Relaxed structures: Li4CuNCl2

In Li4CuNCl2, every Cl atom was replaced by F or I. Each began in the structure of Li4CuNCl2, and the atoms and the lattice relaxed within its symmetry.

Li4CuNCl2 (Immm), relaxed in HSE06 (our DFT code):
{"group": "Immm", "cell": {"a": 3.648, "b": 5.909, "c": 11.602}, "sites": [["Cl", "4j", 0, 0.5, 0.1851], ["Cu", "2a", 0, 0, 0], ["Li", "8l", 0, 0.2768, 0.3734], ["N", "2b", 0, 0.5, 0.5]]}

Li4CuNCl2 (Immm), relaxed in r2SCAN+rVV10 (our DFT code):
{"group": "Immm", "cell": {"a": 3.612, "b": 5.884, "c": 11.537}, "sites": [["Cl", "4j", 0, 0.5, 0.1851], ["Cu", "2a", 0, 0, 0], ["Li", "8l", 0, 0.2746, 0.3724], ["N", "2b", 0, 0.5, 0.5]]}

Li4CuNCl2 (Immm), relaxed in LDA (SIESTA):
{"group": "Immm", "cell": {"a": 3.576, "b": 5.786, "c": 11.367}, "sites": [["Cl", "4j", 0, 0.5, 0.186], ["Cu", "2a", 0, 0, 0], ["Li", "8l", 0, 0.2724, 0.3717], ["N", "2b", 0, 0.5, 0.5]]}

Li4CuNF2 (Immm), unstable to distortion according to a learned potential, relaxed in PBEsol (our DFT code):
{"group": "Immm", "cell": {"a": 3.493, "b": 5.023, "c": 10.712}, "sites": [["Cu", "2a", 0, 0, 0], ["F", "4j", 0, 0.5, 0.2102], ["Li", "8l", 0, 0.2584, 0.3524], ["N", "2b", 0, 0.5, 0.5]]}

Li4CuNF2 (Immm), unstable to distortion according to a learned potential, relaxed in r2SCAN (our DFT code):
{"group": "Immm", "cell": {"a": 3.501, "b": 5.003, "c": 10.737}, "sites": [["Cu", "2a", 0, 0, 0], ["F", "4j", 0, 0.5, 0.211], ["Li", "8l", 0, 0.2585, 0.3524], ["N", "2b", 0, 0.5, 0.5]]}

Li4CuNF2 (Immm), unstable to distortion according to a learned potential, relaxed in LDA (SIESTA):
{"group": "Immm", "cell": {"a": 3.464, "b": 4.907, "c": 10.498}, "sites": [["Cu", "2a", 0, 0, 0], ["F", "4j", 0, 0.5, 0.2085], ["Li", "8l", 0, 0.2525, 0.352], ["N", "2b", 0, 0.5, 0.5]]}

Li4CuNI2 (Immm), relaxed in HSE06 (our DFT code):
{"group": "Immm", "cell": {"a": 3.81, "b": 6.72, "c": 12.457}, "sites": [["Cu", "2a", 0, 0, 0], ["I", "4j", 0, 0.5, 0.1743], ["Li", "8l", 0, 0.3, 0.3856], ["N", "2b", 0, 0.5, 0.5]]}

Li4CuNI2 (Immm), relaxed in PBEsol (our DFT code):
{"group": "Immm", "cell": {"a": 3.743, "b": 6.713, "c": 12.332}, "sites": [["Cu", "2a", 0, 0, 0], ["I", "4j", 0, 0.5, 0.1743], ["Li", "8l", 0, 0.299, 0.3839], ["N", "2b", 0, 0.5, 0.5]]}

Li4CuNI2 (Immm), relaxed in r2SCAN (our DFT code):
{"group": "Immm", "cell": {"a": 3.788, "b": 6.773, "c": 12.461}, "sites": [["Cu", "2a", 0, 0, 0], ["I", "4j", 0, 0.5, 0.1739], ["Li", "8l", 0, 0.3001, 0.3848], ["N", "2b", 0, 0.5, 0.5]]}

Li4CuNI2 (Immm), relaxed in r2SCAN+rVV10 (our DFT code):
{"group": "Immm", "cell": {"a": 3.778, "b": 6.726, "c": 12.329}, "sites": [["Cu", "2a", 0, 0, 0], ["I", "4j", 0, 0.5, 0.1731], ["Li", "8l", 0, 0.2994, 0.384], ["N", "2b", 0, 0.5, 0.5]]}

Li4CuNI2 (Immm), relaxed in LDA (SIESTA):
{"group": "Immm", "cell": {"a": 3.721, "b": 6.652, "c": 12.111}, "sites": [["Cu", "2a", 0, 0, 0], ["I", "4j", 0, 0.5, 0.1733], ["Li", "8l", 0, 0.2989, 0.3829], ["N", "2b", 0, 0.5, 0.5]]}
